Crystal record: NaReCl6 (R-3)

This crystal was derived from CsReCl6 (R-3; itself a constructed crystal) by replacing Cs by Na.

Method
The geometry is from r2SCAN (our DFT code, 500 eV cutoff) under symmetry constraints. Values from PBEsol (our DFT code) and the machine-learned potential PET-OMat-S follow a separate relaxation.

Computing times, on virtual CPUs of a shared AMD EPYC server
Method | k-points | One run
r2SCAN (our DFT code) | 7×7×7 | 92 s on 1 CPU
PBEsol (our DFT code) | 7×7×7 | 70 s on 1 CPU
MS-B86bl (VASP) | 7×7×7 | not given
r2SCAN+D3(BJ)-ATM (our DFT code) | 7×7×7 | 94 s on 1 CPU
PET-OMat-S | n/a | under 1 s on 1 CPU
One run is the wall time to compute the 8-atom cell from scratch, at fixed geometry with those k-points, plus any analysis of its bands, orbitals and charges, which differs between methods.

The cell's proportions changed by 40% as it relaxed. r2SCAN tends to overstate a metal's moments. r2SCAN often misses the gap of magnetic compounds like this one. Bulk NaReCl6 was computed with parallel spins. At its relaxed geometry under PBEsol, the lower of two antiparallel starts ends about 25 meV per magnetic atom higher, and no other order was tried.

Structure
data_NaReCl6
_symmetry_space_group_name_H-M 'R-3'
_symmetry_Int_Tables_number 148
_cell_length_a 10.443
_cell_length_b 10.443
_cell_length_c 6.974
_cell_angle_alpha 90
_cell_angle_beta 90
_cell_angle_gamma 120
loop_
_atom_site_label
_atom_site_fract_x
_atom_site_fract_y
_atom_site_fract_z
Cl1 0.1886 0.0164 0.3066
Na1 0 0 0
Re1 0 0 0.5

Stability
At 0 K, r2SCAN finds no imaginary vibration at the zone centre, though PET-OMat-S finds almost no stiffness against one strain.

Properties
Property | r2SCAN | PBEsol | PET-OMat-S
Formation energy (eV/atom) | −1.109 | −0.942 | −1.100
Spin moment per atom (μB) | 0.25 | 0.25 | n/a
Volume per atom (Å³) | 27.45 | 26.88 | 31.35
Bulk modulus (GPa) | n/a | 6 | n/a

It has no band gap in r2SCAN, and the states at the Fermi level are mainly Re d and Cl p. The hybrid HSE06 in our DFT code has no result, as its electronic state failed the program's own checks. The hybrid HSE06 in the program VASP has no result, as it failed a test of convergence.